Relaxed crystal structures

BiF3 (R-3c), relaxed in r2SCAN:
{"group": "R-3c", "cell": {"a": 6.394, "c": 15.646}, "sites": [["Bi", "6b", 0, 0, 0], ["F", "18e", 0.474, 0, 0.25]]}

LuBr3 (R-3c), relaxed in r2SCAN:
{"group": "R-3c", "cell": {"a": 6.85, "c": 18.814}, "sites": [["Lu", "6b", 0, 0, 0], ["Br", "18e", 0.3393, 0, 0.25]]}

LuCl3 (R-3c), relaxed in r2SCAN:
{"group": "R-3c", "cell": {"a": 6.48, "c": 17.87}, "sites": [["Lu", "6b", 0, 0, 0], ["Cl", "18e", 0.3435, 0, 0.25]]}

LuCl3 (R-3c), relaxed in r2SCAN0:
{"group": "R-3c", "cell": {"a": 6.463, "c": 17.86}, "sites": [["Lu", "6b", 0, 0, 0], ["Cl", "18e", 0.3431, 0, 0.25]]}

YCl3 (R-3c), relaxed in r2SCAN:
{"group": "R-3c", "cell": {"a": 6.571, "c": 18.256}, "sites": [["Y", "6b", 0, 0, 0], ["Cl", "18e", 0.3407, 0, 0.25]]}

AcBr3 (R-3c), relaxed in r2SCAN:
{"group": "R-3c", "cell": {"a": 7.344, "c": 21.082}, "sites": [["Ac", "6b", 0, 0, 0], ["Br", "18e", 0.3226, 0, 0.25]]}
